Relaxed point defects in Te2MoS4Al2Mg (R3m)

Each is one defect in a periodic cell, named by the atoms that it adds and removes. Nearby atoms may have rearranged, and its site needn't be the most stable one. Unless it was free, the lattice is the bulk crystal's, which may come from another functional.

S in place of one Mo atom (Al14Mg7Mo6S29Te14, charge -1, atomic moments summing to 0.8 μB), loosely relaxed in r2SCAN+rVV10:
70
Lattice="-7.2721 -6.2978 0 1.818 -9.4467 0 -3.636 -2.0993 19.4599" pbc="T T T"
Te -5.446 -15.731 0.002
Te -3.649 -6.348 0.005
Te -0.104 -6.332 0.063
Mo -5.497 -13.648 1.774
S -1.748 -12.42 1.776
Mo -3.663 -10.508 1.773
Mo 0.067 -10.519 1.776
Mo -1.939 -7.472 1.777
Mo -5.501 -7.353 1.778
Mo 0.153 -4.162 1.774
Te -7.266 -6.279 3.55
Te -0.101 -6.328 3.489
Te -3.781 -12.579 3.588
Te -1.798 -9.506 3.572
Te -5.404 -9.405 3.574
Te -3.645 -6.357 3.561
Te -1.616 -3.153 3.611
S -3.64 -4.192 6.946
S -5.457 -13.645 6.96
S -7.276 -10.499 6.962
S -3.642 -10.493 6.963
S -0.006 -10.495 6.963
S -5.468 -7.349 6.956
S -1.817 -7.35 6.952
Al -7.279 -12.599 7.926
Al -3.64 -12.593 7.922
Al -5.464 -9.443 7.926
Al -1.825 -9.441 7.925
Al -7.281 -6.299 7.929
Al -3.644 -6.296 7.902
Al -1.827 -3.149 7.923
S -7.275 -12.599 10.082
S -3.64 -12.6 10.079
S -5.457 -9.45 10.084
S -1.819 -9.452 10.082
S -7.277 -6.301 10.086
S -3.641 -6.304 10.063
S -1.819 -3.152 10.081
Mg -5.458 -13.65 11.472
Mg -7.273 -10.499 11.474
Mg -3.637 -10.501 11.469
Mg -9.091 -7.353 11.476
Mg -5.456 -7.351 11.469
Mg -1.823 -7.352 11.462
Mg -3.639 -4.206 11.46
S -7.277 -14.699 12.864
S -5.454 -11.553 12.86
S -1.819 -11.553 12.859
S -7.272 -8.402 12.873
S -3.639 -8.402 12.86
S -5.454 -5.253 12.859
S -1.821 -5.255 12.851
Al -7.269 -14.71 15.021
Al -9.083 -11.561 15.008
Al -5.45 -11.566 15.017
Al -1.812 -11.556 15.016
Al -7.268 -8.414 15.033
Al -3.637 -8.409 15.018
Al -5.449 -5.265 15.016
S -9.093 -13.657 15.982
S -5.45 -13.664 15.987
S -7.269 -10.521 15.979
S -3.635 -10.51 15.982
S -9.091 -7.359 15.993
S -5.452 -7.358 15.992
S -3.63 -4.21 15.974
Te -7.409 -14.686 19.423
Te -5.432 -11.601 19.442
Te -9.043 -11.503 19.434
Te -5.259 -5.258 19.404

Te in place of one Mo atom (Al14Mg7Mo6S28Te15, charge +2), loosely relaxed in r2SCAN+rVV10:
70
Lattice="-7.2721 -6.2978 0 1.818 -9.4467 0 -3.636 -2.0993 19.4599" pbc="T T T"
Te -3.83 -12.479 0.024
Te -3.64 -6.548 0.027
Te -1.616 -3.03 0.031
Mo -5.676 -13.641 1.762
Mo -3.682 -10.287 1.764
Mo 0.079 -10.284 1.767
Mo -5.605 -7.538 1.765
Mo -1.676 -7.509 1.767
Te -3.636 -4.205 1.79
Mo 0.195 -4.237 1.762
Te -3.849 -12.465 3.522
Te -3.639 -6.571 3.522
Te -1.591 -3.02 3.519
Te -1.781 -9.511 3.607
Te -0.086 -6.274 3.61
Te -7.219 -6.218 3.589
Te -5.463 -9.471 3.672
S -5.452 -13.645 6.949
S 0.003 -10.495 6.948
S -1.814 -7.349 6.95
S -3.633 -4.2 6.922
S -7.268 -10.498 6.954
S -3.631 -10.495 6.955
S -5.454 -7.35 6.95
Al -7.271 -12.597 7.935
Al -3.629 -12.6 7.924
Al -5.454 -9.447 7.937
Al -1.815 -9.445 7.936
Al -7.274 -6.298 7.933
Al -3.636 -6.291 7.924
Al -1.825 -3.151 7.924
S -7.265 -12.604 10.086
S -3.629 -12.605 10.078
S -5.445 -9.454 10.088
S -1.81 -9.457 10.088
S -7.264 -6.306 10.085
S -3.629 -6.306 10.078
S -1.812 -3.157 10.078
Mg -5.454 -13.647 11.479
Mg -7.273 -10.496 11.477
Mg -3.636 -10.501 11.478
Mg -9.089 -7.35 11.479
Mg -1.82 -7.35 11.477
Mg -5.454 -7.346 11.48
Mg -3.638 -4.2 11.473
S -7.281 -14.69 12.875
S -5.463 -11.542 12.872
S -1.826 -11.542 12.872
S -7.28 -8.392 12.874
S -3.646 -8.393 12.872
S -5.461 -5.241 12.875
S -1.828 -5.243 12.866
Al -7.271 -14.699 15.028
Al -5.454 -11.557 15.025
Al -9.093 -11.549 15.017
Al -1.815 -11.543 15.025
Al -7.276 -8.398 15.028
Al -3.649 -8.399 15.025
Al -5.459 -5.252 15.03
S -5.459 -13.65 16.017
S -9.1 -13.648 15.999
S -7.276 -10.504 16
S -3.641 -10.499 16.008
S -9.093 -7.348 16.016
S -5.465 -7.348 16.016
S -3.638 -4.198 16.002
Te -9.095 -11.569 19.32
Te -9.042 -17.771 19.398
Te -5.413 -11.604 19.385
Te -3.726 -8.377 19.38

Te in place of one Mo atom (Al14Mg7Mo6S28Te15, charge -2), relaxed in r2SCAN+rVV10:
70
Lattice="-7.2721 -6.2978 0 1.818 -9.4467 0 -3.636 -2.0993 19.4599" pbc="T T T"
Te -5.418 -15.685 0.045
Te -1.806 -9.508 0.016
Te -0.132 -6.292 0.009
Mo -5.619 -13.58 1.777
Mo -3.7 -10.474 1.779
Mo 0.075 -10.487 1.777
Mo -5.5 -7.461 1.776
Mo -1.848 -7.438 1.777
Mo 0.201 -4.202 1.777
Te -3.581 -3.418 1.792
Te -1.803 -9.507 3.543
Te -0.135 -6.291 3.545
Te -7.235 -6.236 3.51
Te -5.402 -9.431 3.612
Te -3.663 -6.413 3.562
Te -3.913 -12.528 3.681
Te -1.484 -3.075 3.697
S -5.457 -13.646 6.977
S -7.271 -10.5 6.978
S -3.637 -10.485 6.975
S -0.005 -10.486 6.969
S -5.471 -7.345 6.955
S -1.812 -7.345 6.955
S -3.638 -4.186 6.951
Al -7.277 -12.6 7.931
Al -3.638 -12.588 7.918
Al -5.461 -9.437 7.924
Al -1.821 -9.433 7.926
Al -7.279 -6.298 7.931
Al -3.644 -6.295 7.888
Al -1.824 -3.143 7.917
S -7.272 -12.597 10.092
S -3.64 -12.598 10.082
S -5.455 -9.446 10.087
S -1.816 -9.448 10.089
S -7.276 -6.3 10.094
S -3.64 -6.301 10.057
S -1.818 -3.147 10.081
Mg -5.456 -13.648 11.479
Mg -7.271 -10.494 11.475
Mg -3.635 -10.5 11.47
Mg -9.088 -7.35 11.482
Mg -5.453 -7.348 11.472
Mg -1.823 -7.349 11.466
Mg -3.638 -4.204 11.459
S -1.82 -5.251 12.847
S -7.275 -14.697 12.871
S -5.45 -11.55 12.864
S -1.818 -11.55 12.859
S -7.271 -8.4 12.879
S -3.639 -8.401 12.861
S -5.45 -5.251 12.864
Al -7.27 -14.704 15.033
Al -9.079 -11.555 15.008
Al -5.452 -11.562 15.026
Al -1.811 -11.548 15.021
Al -7.27 -8.412 15.046
Al -3.64 -8.403 15.024
Al -5.445 -5.259 15.027
S -5.449 -13.659 15.988
S -9.099 -13.649 15.972
S -7.27 -10.521 15.98
S -3.636 -10.506 15.98
S -9.092 -7.354 15.993
S -5.454 -7.354 15.992
S -3.622 -4.201 15.965
Te -7.529 -14.637 19.346
Te -5.139 -5.186 19.326
Te -9.038 -11.535 19.402
Te -7.299 -8.504 19.456

Te in place of one Mo atom (Al14Mg7Mo6S28Te15, charge +1, atomic moments summing to 0.9 μB), loosely relaxed in r2SCAN+rVV10:
70
Lattice="-7.2721 -6.2978 0 1.818 -9.4467 0 -3.636 -2.0993 19.4599" pbc="T T T"
Te -3.652 -6.539 0.027
Te -1.622 -3.047 0.029
Mo -5.643 -13.553 1.767
Mo 0.08 -10.354 1.77
Mo -3.681 -10.326 1.767
Mo -5.576 -7.561 1.767
Mo -1.715 -7.481 1.771
Te -3.645 -4.212 1.786
Mo 0.176 -4.229 1.766
Te -3.653 -6.555 3.523
Te -7.21 -6.184 3.539
Te -1.604 -3.04 3.522
Te -3.827 -12.461 3.55
Te -1.774 -9.508 3.586
Te -0.087 -6.264 3.616
Te -5.457 -9.483 3.674
S -3.637 -4.196 6.933
S -5.456 -13.641 6.954
S -7.273 -10.494 6.961
S -3.636 -10.491 6.96
S -0.002 -10.492 6.954
S -5.458 -7.345 6.954
S -1.819 -7.345 6.957
Al -7.276 -12.594 7.943
Al -3.635 -12.595 7.935
Al -5.458 -9.442 7.944
Al -1.821 -9.441 7.944
Al -7.279 -6.293 7.94
Al -3.641 -6.289 7.934
Al -1.829 -3.147 7.935
S -7.273 -12.599 10.088
S -3.638 -12.599 10.082
S -1.818 -9.451 10.09
S -5.454 -9.448 10.09
S -7.273 -6.3 10.086
S -3.638 -6.3 10.081
S -1.82 -3.151 10.082
Mg -5.455 -13.648 11.478
Mg -7.274 -10.497 11.475
Mg -3.637 -10.501 11.477
Mg -9.091 -7.351 11.478
Mg -1.821 -7.351 11.476
Mg -5.455 -7.347 11.478
Mg -3.639 -4.2 11.473
S -7.274 -14.697 12.87
S -5.456 -11.549 12.868
S -1.819 -11.548 12.869
S -7.274 -8.399 12.869
S -3.64 -8.4 12.867
S -5.455 -5.249 12.87
S -1.821 -5.25 12.861
Al -7.268 -14.707 15.017
Al -9.09 -11.557 15.007
Al -5.45 -11.562 15.014
Al -1.813 -11.55 15.016
Al -7.273 -8.405 15.016
Al -3.643 -8.407 15.014
Al -5.455 -5.259 15.018
S -9.096 -13.656 15.991
S -5.455 -13.656 16.007
S -7.273 -10.511 15.992
S -3.638 -10.505 16.001
S -9.089 -7.355 16.008
S -5.46 -7.355 16.005
S -3.635 -4.205 15.995
Te -9.09 -11.584 19.324
Te -5.407 -11.602 19.413
Te -3.723 -8.369 19.382
Te -9.034 -17.734 19.457
Te -7.447 -14.573 19.458

Te in place of one Mo atom (Al14Mg7Mo6S28Te15, charge -1, atomic moments summing to 0.8 μB), loosely relaxed in r2SCAN+rVV10:
70
Lattice="-7.2721 -6.2978 0 1.818 -9.4467 0 -3.636 -2.0993 19.4599" pbc="T T T"
Te -5.433 -15.7 0.017
Te -3.648 -6.404 0.004
Te -0.148 -6.289 0.062
Mo -5.581 -13.624 1.777
Mo -3.672 -10.477 1.78
Mo 0.071 -10.479 1.777
Mo -1.928 -7.504 1.778
Mo -5.501 -7.399 1.777
Mo 0.212 -4.138 1.779
Te -3.592 -3.377 1.791
Te -7.251 -6.25 3.536
Te -0.152 -6.287 3.495
Te -1.796 -9.542 3.571
Te -5.379 -9.395 3.608
Te -3.649 -6.413 3.56
Te -3.924 -12.512 3.671
Te -1.486 -3.073 3.692
S -5.458 -13.645 6.972
S -7.27 -10.5 6.975
S -3.637 -10.487 6.973
S -0.005 -10.489 6.972
S -5.468 -7.346 6.961
S -1.815 -7.347 6.959
S -3.638 -4.19 6.956
Al -7.278 -12.598 7.934
Al -3.639 -12.589 7.927
Al -5.46 -9.439 7.933
Al -1.823 -9.436 7.933
Al -7.278 -6.297 7.936
Al -3.642 -6.295 7.907
Al -1.824 -3.145 7.927
S -7.273 -12.598 10.09
S -3.639 -12.599 10.084
S -5.455 -9.448 10.089
S -1.817 -9.45 10.089
S -7.275 -6.301 10.092
S -3.639 -6.302 10.068
S -1.818 -3.149 10.084
Mg -5.456 -13.649 11.475
Mg -7.271 -10.497 11.474
Mg -3.636 -10.5 11.471
Mg -9.089 -7.351 11.479
Mg -1.822 -7.351 11.467
Mg -5.454 -7.349 11.472
Mg -3.638 -4.204 11.462
S -1.819 -5.252 12.847
S -7.274 -14.698 12.867
S -5.451 -11.552 12.862
S -1.818 -11.55 12.859
S -7.271 -8.401 12.873
S -3.638 -8.401 12.859
S -5.452 -5.252 12.86
Al -7.268 -14.708 15.022
Al -9.079 -11.558 15.001
Al -5.448 -11.563 15.018
Al -1.811 -11.551 15.014
Al -7.267 -8.413 15.032
Al -3.637 -8.408 15.015
Al -5.446 -5.262 15.017
S -9.096 -13.652 15.972
S -5.449 -13.661 15.986
S -7.268 -10.52 15.978
S -3.634 -10.507 15.982
S -9.09 -7.357 15.99
S -5.451 -7.357 15.988
S -3.624 -4.206 15.964
Te -5.139 -5.186 19.334
Te -7.542 -14.619 19.354
Te -5.436 -11.644 19.448
Te -9.016 -11.498 19.409

Mg in place of one S atom (Al14Mg8Mo7S27Te14, charge +2), loosely relaxed in r2SCAN+rVV10:
70
Lattice="-7.2721 -6.2978 0 1.818 -9.4467 0 -3.636 -2.0993 19.4599" pbc="T T T"
Te -3.664 -12.588 0.031
Te -5.484 -9.428 0.034
Te -1.834 -9.419 0.037
Te 1.784 -9.425 0.028
Te -3.662 -6.284 0.039
Te -0.019 -6.29 0.032
Te -1.83 -3.123 0.034
Mo -5.473 -13.629 1.795
Mo -3.662 -10.483 1.788
Mo -0.024 -10.486 1.795
Mo -5.491 -7.328 1.788
Mo -1.844 -7.323 1.798
Mo -3.652 -4.182 1.793
Mo -0.021 -4.193 1.792
Te -1.839 -9.432 3.548
Te -3.658 -12.576 3.551
Te -5.483 -9.428 3.552
Te -7.293 -6.281 3.554
Te -3.671 -6.286 3.553
Te -0.015 -6.284 3.552
Te -1.832 -3.128 3.556
S -1.839 -7.361 6.832
S -5.426 -13.658 6.887
S -0.032 -10.463 6.945
S -3.659 -4.142 6.91
S -7.282 -10.458 7.016
S -3.713 -10.475 7.025
S -5.471 -7.366 7.016
Al -7.283 -12.632 7.758
Al -3.612 -6.259 7.789
Al -3.664 -12.595 7.92
Al -1.86 -9.415 7.88
Al -7.304 -6.277 7.889
Al -1.864 -3.106 7.894
Al -5.495 -9.429 8.021
S -7.225 -12.873 9.925
S -3.375 -6.158 9.957
S -3.653 -12.638 10.097
S -1.921 -9.433 10.058
S -7.281 -6.345 10.08
S -1.848 -3.07 10.083
S -5.531 -9.425 10.268
Mg -7.475 -10.84 11.023
Mg -5.212 -7.039 11.087
Mg -7.362 -16.72 11.391
Mg -5.438 -13.689 11.473
Mg -3.575 -10.583 11.49
Mg -1.789 -7.391 11.489
Mg -3.642 -4.161 11.53
S -1.771 -5.219 12.838
S -7.247 -14.732 12.875
S -5.534 -11.514 12.913
S -1.75 -11.532 12.903
Mg -6.051 -9.143 12.901
S -3.736 -8.354 12.911
S -5.487 -5.306 12.866
Al -9.072 -11.513 15.039
Al -7.33 -8.355 15.02
Al -7.29 -14.708 15.06
Al -5.513 -11.559 15.144
Al -1.832 -11.525 15.084
Al -3.667 -8.341 15.144
Al -5.451 -5.271 15.06
S -5.465 -13.668 16.002
S -9.088 -13.615 15.988
S -3.671 -10.481 16
S -3.644 -4.192 15.977
S -7.314 -10.501 16.084
S -9.123 -7.328 16.051
S -5.473 -7.308 16.096

Mg in place of one Te atom (Al14Mg8Mo7S28Te13, charge +2), loosely relaxed in r2SCAN+rVV10:
70
Lattice="-7.2721 -6.2978 0 1.818 -9.4467 0 -3.636 -2.0993 19.4599" pbc="T T T"
Mo -5.444 -13.777 1.637
Mo -3.614 -10.515 1.611
Mo 0.13 -10.416 1.619
Mo -1.814 -7.369 1.648
Mo -5.523 -7.254 1.644
Mo 0.015 -4.191 1.637
Mo -3.696 -4.218 1.653
Te -3.676 -12.601 3.404
Te -1.774 -9.492 3.38
Te -5.436 -9.406 3.385
Te -3.65 -6.312 3.425
Te 0.031 -6.326 3.399
Te -1.827 -3.108 3.392
Te -7.254 -6.3 3.487
S -5.466 -13.643 7.018
S -7.274 -10.498 7.013
S -3.644 -10.49 7.014
S -0.003 -10.492 7.016
S -5.461 -7.344 7.019
S -1.821 -7.339 7.014
S -3.643 -4.197 7.011
Al -7.281 -12.591 8.018
Al -3.647 -12.592 7.997
Al -5.465 -9.442 8.006
Al -1.826 -9.439 7.997
Al -7.28 -6.293 8.009
Al -3.644 -6.294 8.004
Al -1.824 -3.148 7.995
S -1.817 -3.157 10.149
S -7.279 -12.599 10.177
S -3.651 -12.602 10.151
S -5.474 -9.444 10.164
S -1.824 -9.441 10.151
S -7.27 -6.293 10.167
S -3.642 -6.313 10.162
Mg -3.655 -10.494 11.501
Mg -9.087 -7.345 11.502
Mg -3.641 -4.216 11.501
Mg -5.459 -13.646 11.554
Mg -7.283 -10.499 11.551
Mg -5.461 -7.35 11.554
Mg -1.823 -7.354 11.551
S -1.825 -11.552 12.861
S -7.279 -14.715 12.976
S -5.452 -11.543 12.969
S -7.295 -8.394 12.972
S -3.643 -8.415 12.961
S -5.446 -5.244 12.967
S -1.833 -5.247 12.969
Al -1.835 -11.569 14.969
Al -7.301 -14.687 15.109
Al -5.457 -11.584 15.103
Al -9.076 -11.544 15.103
Al -7.255 -8.433 15.105
Al -3.636 -8.391 15.094
Al -5.477 -5.266 15.101
S -5.471 -13.672 16.107
S -9.11 -13.637 16.105
S -7.259 -10.514 16.11
S -3.588 -10.533 16.089
S -9.161 -7.401 16.095
S -5.461 -7.361 16.101
S -3.646 -4.15 16.098
Mg -8.888 -17.704 18.493
Te -7.291 -14.758 19.315
Te -9.112 -11.469 19.35
Te -5.349 -11.537 19.325
Te -7.314 -8.385 19.328
Te -3.632 -8.452 19.355
Te -5.442 -5.225 19.368

Mg in place of one Te atom (Al14Mg8Mo7S28Te13, charge +1, atomic moments summing to 0.9 μB), loosely relaxed in r2SCAN+rVV10:
70
Lattice="-7.2721 -6.2978 0 1.818 -9.4467 0 -3.636 -2.0993 19.4599" pbc="T T T"
Mo -3.613 -10.499 1.636
Mo 0.151 -10.444 1.634
Mo -5.465 -13.641 1.718
Mo -5.532 -7.369 1.681
Mo -1.809 -7.359 1.658
Mo -3.641 -4.182 1.652
Mo 0.022 -4.175 1.663
Te -3.611 -12.572 3.439
Te -1.763 -9.472 3.381
Te -5.423 -9.445 3.435
Te -3.655 -6.293 3.41
Te -1.805 -3.098 3.409
Te -7.244 -6.262 3.476
Te -0.017 -6.279 3.454
S -5.468 -13.643 7.005
S -7.28 -10.496 7.005
S -3.648 -10.492 7.007
S -0.009 -10.494 7.005
S -5.465 -7.346 7.007
S -1.827 -7.343 7.004
S -3.646 -4.199 7.003
Al -7.285 -12.593 7.995
Al -3.65 -12.594 7.982
Al -5.469 -9.443 7.991
Al -1.831 -9.441 7.984
Al -7.285 -6.295 7.989
Al -3.649 -6.296 7.987
Al -1.831 -3.148 7.983
S -3.651 -12.605 10.138
S -5.473 -9.45 10.15
S -1.828 -9.448 10.14
S -7.276 -6.301 10.148
S -3.646 -6.313 10.146
S -1.823 -3.159 10.138
S -7.282 -12.603 10.155
Mg -5.462 -13.652 11.538
Mg -7.285 -10.504 11.538
Mg -3.654 -10.501 11.505
Mg -9.092 -7.352 11.504
Mg -5.465 -7.355 11.54
Mg -1.827 -7.358 11.537
Mg -3.645 -4.216 11.504
S -7.281 -14.716 12.945
S -5.457 -11.551 12.944
S -1.827 -11.555 12.872
S -7.295 -8.401 12.948
S -3.647 -8.416 12.939
S -5.454 -5.253 12.94
S -1.832 -5.254 12.938
Al -1.832 -11.577 14.994
Al -7.296 -14.704 15.086
Al -9.083 -11.559 15.079
Al -5.459 -11.585 15.086
Al -7.266 -8.434 15.09
Al -3.639 -8.405 15.081
Al -5.473 -5.276 15.082
S -9.106 -13.652 16.064
S -5.47 -13.678 16.07
S -7.267 -10.523 16.072
S -3.605 -10.534 16.06
S -9.147 -7.396 16.071
S -5.464 -7.37 16.069
S -3.646 -4.184 16.055
Mg -8.89 -17.629 18.895
Te -7.288 -14.727 19.349
Te -9.105 -11.518 19.335
Te -5.353 -11.536 19.351
Te -7.333 -8.399 19.369
Te -3.633 -8.424 19.367
Te -5.405 -5.23 19.361

Mg in place of one Mo atom (Al14Mg8Mo6S28Te14, charge -2, atomic moments summing to 1.8 μB), relaxed in r2SCAN+rVV10:
70
Lattice="-7.2721 -6.2978 0 1.818 -9.4467 0 -3.636 -2.0993 19.4599" pbc="T T T"
Te -5.405 -15.669 0.001
Te -1.814 -9.56 0.022
Te -0.113 -6.255 0.043
Te -1.685 -3.077 0.004
Mo -5.579 -13.591 1.778
Mo -3.747 -10.447 1.778
Mo 0.128 -10.417 1.78
Mo -5.525 -7.471 1.781
Mo -1.853 -7.486 1.781
Mg -3.621 -4.192 1.794
Mo 0.184 -4.103 1.778
Te -1.813 -9.565 3.538
Te -0.112 -6.253 3.516
Te -3.752 -12.538 3.573
Te -3.644 -6.449 3.581
Te -7.222 -6.219 3.557
Te -1.673 -3.072 3.562
Te -5.427 -9.432 3.653
S -3.638 -4.19 6.948
S -5.461 -13.639 6.965
S -7.267 -10.495 6.965
S -3.636 -10.478 6.968
S -0.004 -10.479 6.965
S -5.467 -7.339 6.967
S -1.815 -7.341 6.962
Al -7.275 -12.59 7.926
Al -3.64 -12.585 7.904
Al -5.46 -9.437 7.923
Al -1.821 -9.433 7.927
Al -7.282 -6.287 7.929
Al -3.642 -6.289 7.904
Al -1.821 -3.139 7.901
S -7.273 -12.597 10.089
S -3.639 -12.599 10.071
S -5.456 -9.445 10.086
S -1.818 -9.447 10.09
S -7.275 -6.298 10.092
S -3.637 -6.3 10.07
S -1.819 -3.147 10.068
Mg -5.454 -13.648 11.477
Mg -7.274 -10.495 11.469
Mg -3.637 -10.502 11.467
Mg -9.09 -7.351 11.476
Mg -5.453 -7.347 11.474
Mg -1.82 -7.35 11.473
Mg -3.637 -4.201 11.459
S -7.273 -14.698 12.873
S -5.452 -11.55 12.861
S -1.818 -11.551 12.861
S -7.272 -8.401 12.87
S -3.638 -8.403 12.864
S -1.819 -5.25 12.854
S -5.449 -5.25 12.869
Al -7.269 -14.707 15.037
Al -9.084 -11.56 15.016
Al -5.448 -11.566 15.023
Al -1.809 -11.558 15.023
Al -7.266 -8.413 15.035
Al -3.635 -8.407 15.026
Al -5.446 -5.26 15.034
S -9.096 -13.653 15.982
S -5.45 -13.659 15.99
S -7.266 -10.52 15.976
S -3.633 -10.509 15.982
S -9.087 -7.361 15.989
S -5.453 -7.36 15.989
S -3.624 -4.207 15.98
Te -9.064 -11.527 19.365
Te -7.383 -14.641 19.451
Te -7.282 -8.534 19.45

Mg in place of one Mo atom (Al14Mg8Mo6S28Te14, charge -1, atomic moments summing to 0.6 μB), relaxed in r2SCAN+rVV10:
70
Lattice="-7.2721 -6.2978 0 1.818 -9.4467 0 -3.636 -2.0993 19.4599" pbc="T T T"
Te -3.796 -12.47 0.025
Te -3.589 -6.479 0.029
Te -1.691 -3.079 0.186
Mo -5.649 -13.654 1.774
Mo -3.707 -10.296 1.774
Mo 0.154 -10.252 1.773
Mo -5.577 -7.463 1.775
Mo -1.692 -7.545 1.776
Mg -3.863 -4.308 1.794
Mo 0.253 -4.233 1.771
Te -1.682 -3.076 3.367
Te -3.812 -12.46 3.538
Te -3.59 -6.498 3.532
Te -1.783 -9.551 3.583
Te -5.435 -9.405 3.649
Te -0.081 -6.284 3.572
Te -7.193 -6.217 3.613
S -3.638 -4.189 6.947
S -5.463 -13.64 6.966
S -7.277 -10.49 6.964
S -3.64 -10.482 6.968
S -0.005 -10.489 6.964
S -5.465 -7.34 6.967
S -1.817 -7.344 6.963
Al -7.279 -12.591 7.931
Al -3.642 -12.587 7.916
Al -5.462 -9.437 7.931
Al -1.825 -9.437 7.932
Al -7.282 -6.29 7.934
Al -3.642 -6.289 7.915
Al -1.827 -3.142 7.925
S -7.275 -12.595 10.089
S -3.639 -12.599 10.076
S -5.457 -9.449 10.088
S -1.817 -9.449 10.09
S -7.277 -6.3 10.091
S -3.638 -6.299 10.074
S -1.82 -3.148 10.083
Mg -5.457 -13.648 11.473
Mg -7.274 -10.497 11.476
Mg -3.636 -10.502 11.47
Mg -9.091 -7.349 11.482
Mg -5.455 -7.349 11.472
Mg -1.821 -7.349 11.473
Mg -3.639 -4.201 11.465
S -7.274 -14.696 12.873
S -5.452 -11.552 12.863
S -1.819 -11.552 12.867
S -7.271 -8.4 12.871
S -3.639 -8.403 12.863
S -5.453 -5.251 12.862
S -1.823 -5.25 12.858
Al -7.27 -14.707 15.031
Al -9.087 -11.561 15.014
Al -5.45 -11.564 15.019
Al -1.812 -11.556 15.024
Al -7.268 -8.412 15.029
Al -3.635 -8.405 15.02
Al -5.451 -5.261 15.019
S -9.096 -13.654 15.985
S -5.449 -13.66 15.992
S -7.27 -10.517 15.978
S -3.636 -10.507 15.985
S -9.087 -7.359 15.993
S -5.454 -7.355 15.99
S -3.635 -4.21 15.986
Te -9.008 -17.767 19.395
Te -5.42 -11.645 19.425
Te -9.067 -11.503 19.357
Te -3.716 -8.387 19.435

Al in place of one S atom (Al15Mg7Mo7S27Te14, charge +1), loosely relaxed in r2SCAN+rVV10:
70
Lattice="-7.2721 -6.2978 0 1.818 -9.4467 0 -3.636 -2.0993 19.4599" pbc="T T T"
Te -3.63 -12.582 0.035
Te -5.447 -9.434 0.016
Te -1.812 -9.446 0.024
Te -3.642 -6.295 0.036
Te 0.028 -6.31 0.038
Te -1.825 -3.124 0.036
Te -0.008 -0.006 0.038
Mo -5.443 -13.649 1.793
Mo -3.635 -10.489 1.788
Mo -0.002 -10.486 1.806
Mo -5.462 -7.349 1.791
Mo -1.811 -7.348 1.784
Mo -3.637 -4.195 1.792
Mo 0.006 -4.193 1.784
Te -3.636 -12.588 3.55
Te -5.442 -9.439 3.548
Te -3.634 -6.299 3.543
Te 0.005 -6.3 3.545
Te -1.816 -3.149 3.546
Te -1.827 -9.432 3.554
Te -7.263 -6.284 3.559
S -5.448 -13.58 6.907
S -7.274 -10.508 6.903
S -3.632 -10.501 6.929
S -0.017 -10.479 6.913
S -5.447 -7.345 6.908
S -1.81 -7.332 6.922
S -3.665 -4.183 6.913
Al -7.273 -6.25 7.795
Al -1.82 -3.148 7.823
Al -7.276 -12.59 7.915
Al -3.638 -12.581 7.936
Al -5.467 -9.448 7.851
Al -1.836 -9.427 7.875
Al -3.635 -6.28 7.857
S -5.435 -9.567 10.017
S -1.88 -9.423 10.05
S -3.6 -6.293 10.028
S -7.268 -6.235 9.962
S -1.821 -3.244 9.991
S -7.292 -12.61 10.085
S -3.6 -12.605 10.112
Mg -9.13 -7.421 11.104
Mg -5.423 -7.437 11.122
Mg -5.46 -13.593 11.427
Mg -7.274 -10.45 11.424
Mg -1.829 -7.365 11.469
Mg -3.627 -4.251 11.463
Mg -3.592 -10.524 11.558
S -1.768 -5.243 12.846
S -7.168 -14.874 12.948
S -1.691 -11.604 12.881
S -5.499 -11.512 12.867
S -3.713 -8.362 12.87
S -5.579 -5.425 12.953
Al -7.291 -7.144 13.15
Al -9.076 -11.484 15.028
Al -5.483 -11.485 15.042
Al -1.823 -11.532 15.065
Al -3.623 -8.355 15.058
Al -7.229 -14.764 15.16
Al -5.49 -5.307 15.166
Al -7.282 -8.097 15.448
S -9.061 -13.593 15.954
S -5.462 -13.594 16.033
S -3.655 -10.473 15.975
S -7.283 -10.392 15.977
S -3.638 -4.184 15.985
S -9.304 -7.294 16.313
S -5.257 -7.295 16.298

Al in place of one S atom (Al15Mg7Mo7S27Te14, charge +3), loosely relaxed in r2SCAN+rVV10:
70
Lattice="-7.2721 -6.2978 0 1.818 -9.4467 0 -3.636 -2.0993 19.4599" pbc="T T T"
Te -3.633 -12.635 0.013
Te -5.451 -9.471 0.026
Te -1.825 -9.465 0.017
Te -3.633 -6.316 0.009
Te -0.011 -6.326 0.017
Te -1.826 -3.181 0.023
Te -0.001 -0.019 0.017
Mo -5.455 -13.671 1.77
Mo -3.632 -10.537 1.775
Mo -0.01 -10.517 1.768
Mo -5.452 -7.366 1.778
Mo -1.821 -7.374 1.779
Mo -3.644 -4.228 1.781
Mo -0.006 -4.236 1.782
Te -3.649 -12.626 3.539
Te -5.446 -9.48 3.526
Te -1.815 -9.475 3.537
Te -7.289 -6.317 3.525
Te -3.632 -6.325 3.535
Te 0.011 -6.339 3.537
Te -1.828 -3.165 3.526
S -0.044 -10.492 6.801
S -5.397 -7.354 6.8
S -7.256 -10.534 6.872
S -3.595 -10.544 6.927
S -3.669 -4.233 6.906
S -5.438 -13.703 6.99
S -1.81 -7.363 6.95
Al -5.422 -9.449 7.708
Al -1.836 -3.154 7.688
Al -7.265 -6.399 7.799
Al -7.265 -12.617 7.872
Al -3.632 -12.623 7.911
Al -1.802 -9.462 7.883
Al -3.636 -6.321 7.865
Al -7.28 -7.867 9.921
S -1.757 -3.034 9.935
S -5.516 -9.325 9.958
S -7.204 -12.631 10.053
S -3.652 -12.566 10.095
S -1.773 -9.43 10.081
S -3.72 -6.212 10.057
Mg -1.807 -7.264 11.41
Mg -7.302 -10.593 11.492
Mg -3.61 -10.475 11.507
Mg -3.678 -4.16 11.516
Mg -5.423 -13.431 11.625
Mg -5.121 -7.261 11.825
Mg -7.594 -16.631 11.881
S -7.282 -8.268 12.597
S -1.865 -5.189 12.845
S -7.229 -14.513 12.894
S -5.453 -11.351 12.916
S -3.436 -8.44 12.946
S -5.503 -5.165 12.909
S -1.939 -11.613 12.989
Al -7.267 -8.308 14.893
Al -9.096 -11.477 15.032
Al -7.251 -14.581 15.085
Al -5.432 -11.447 15.101
Al -3.585 -8.346 15.13
Al -5.453 -5.158 15.103
Al -1.834 -11.503 15.172
S -7.289 -10.361 15.915
S -9.042 -7.277 15.921
S -5.48 -7.306 15.917
S -9.064 -13.548 16.042
S -5.443 -13.544 16.043
S -3.631 -10.423 16.103
S -3.623 -4.169 16.061
